Relaxed structures: R-3m Cs2O(0001) on R3m InSe(0001)

1 cell of Cs2O(0001) on 1 of InSe(0001), with [2-1-10] along [1-210]; the film is strained by −3.2% and −3.2% in the plane and +3.9% along its normal. The learned potential PET-MAD placed the film on the substrate, for up to three pairs of terminations. DFT then relaxed up to 6 Å on each side of the interface, with the rest of the substrate held and the rest of the film rigid, and the same atoms of each slab alone.

The interface (6 Cs, 6 In, 3 O and 6 Se atoms), relaxed in r2SCAN+rVV10:
21
Lattice="4.022 0 0 -2.011 3.4832 0 0 0 56" pbc="T T F"
Se 0.005 0.006 7.196
In 0.005 2.328 8.469
In 0 2.322 11.265
Se 0 0 12.535
Se 0 2.322 15.639
In 2.011 1.161 16.909
In 2.011 1.161 19.697
Se 0 2.322 20.968
Se 2.011 1.161 24.072
In 2.011 3.482 25.325
In 2.015 3.473 28.115
Se 2.013 1.152 29.412
Cs -0.011 2.289 32.59
O 1.994 1.128 34.23
Cs 1.995 3.449 35.736
Cs 1.979 1.137 39.202
O 1.979 3.46 40.773
Cs -0.032 2.298 42.341
Cs 1.979 3.475 45.872
O -0.031 2.302 47.407
Cs 1.981 1.141 48.995

The strained slab of R-3m Cs2O(0001) alone (6 Cs and 3 O atoms), relaxed in r2SCAN+rVV10:
9
Lattice="4.022 0 0 -2.011 3.4832 0 0 0 30.24" pbc="T T F"
Cs -0.027 2.301 6.92
O 1.982 1.143 8.481
Cs 1.984 3.463 10.042
Cs 1.973 1.144 13.513
O 1.972 3.467 15.084
Cs -0.038 2.305 16.652
Cs 1.972 3.482 20.183
O -0.038 2.309 21.718
Cs 1.975 1.148 23.306
